Relaxed surfaces of ZrTaC2 (R-3m)

Miller indices refer to the conventional cell with roughly a = 3.2 Å, c = 15.9 Å. A slab's termination, or an adsorbate's site, needn't be the most stable one. Unless it was free, the lattice is the bulk crystal's, which may come from another functional.

A (10-14) slab with O added as an adsorbate (C16OTa8Zr8), relaxed in r2SCAN with the first 16 atoms held:
33
Lattice="6.46 0 0 0 6.4854 0 0 0 21.953" pbc="T T F"
Zr 1.615 1.652 6.341
Zr 4.845 1.652 6.341
C 0 3.367 6.261
C 3.23 3.367 6.261
C 0 6.449 6.306
C 3.23 6.449 6.306
Ta 1.615 4.908 6.46
Ta 4.845 4.908 6.46
C 1.615 4.945 8.502
C 4.845 4.945 8.502
Ta 0 0.058 8.625
Ta 3.23 0.058 8.625
C 1.615 1.592 8.568
C 4.845 1.592 8.568
Zr 0 3.238 8.624
Zr 3.23 3.238 8.624
Ta 1.615 1.595 10.837
Ta 4.845 1.603 10.808
Zr 1.615 4.919 10.849
Zr 4.845 4.92 10.824
C 3.233 0.066 10.883
C 6.457 0.066 10.883
C 0.001 3.204 10.934
C 3.229 3.204 10.934
Ta 3.266 3.178 12.962
Ta 6.424 3.178 12.962
C 1.615 1.72 13.089
C 4.845 1.656 13.153
C 4.845 4.745 13.215
Zr 0.01 6.482 13.161
Zr 3.22 6.482 13.16
C 1.615 4.722 13.288
O 1.616 5.627 14.386

A (10-14) slab with O added as an adsorbate (C16OTa8Zr8), relaxed in r2SCAN with the first 16 atoms held:
33
Lattice="6.46 0 0 0 6.4854 0 0 0 21.953" pbc="T T F"
Zr 1.615 1.652 6.341
Zr 4.845 1.652 6.341
C 0 3.367 6.261
C 3.23 3.367 6.261
C 0 6.449 6.306
C 3.23 6.449 6.306
Ta 1.615 4.908 6.46
Ta 4.845 4.908 6.46
C 1.615 4.945 8.502
C 4.845 4.945 8.502
Ta 0 0.058 8.625
Ta 3.23 0.058 8.625
C 1.615 1.592 8.568
C 4.845 1.592 8.568
Zr 0 3.238 8.624
Zr 3.23 3.238 8.624
Ta 1.596 1.607 10.821
Ta 4.853 1.599 10.804
Zr 1.602 4.899 10.847
Zr 4.858 4.899 10.833
C 0.004 0.067 10.883
C 3.228 0.06 10.868
C 0.002 3.19 10.943
C 3.231 3.2 10.932
Ta 3.295 3.214 12.96
Ta 6.444 3.208 13.033
Zr 3.277 0.038 13.071
C 4.789 4.77 13.122
Zr 0.019 0.003 13.152
C 1.629 1.697 13.175
C 4.888 1.695 13.159
C 1.687 4.784 13.267
O 0.764 4.724 14.337
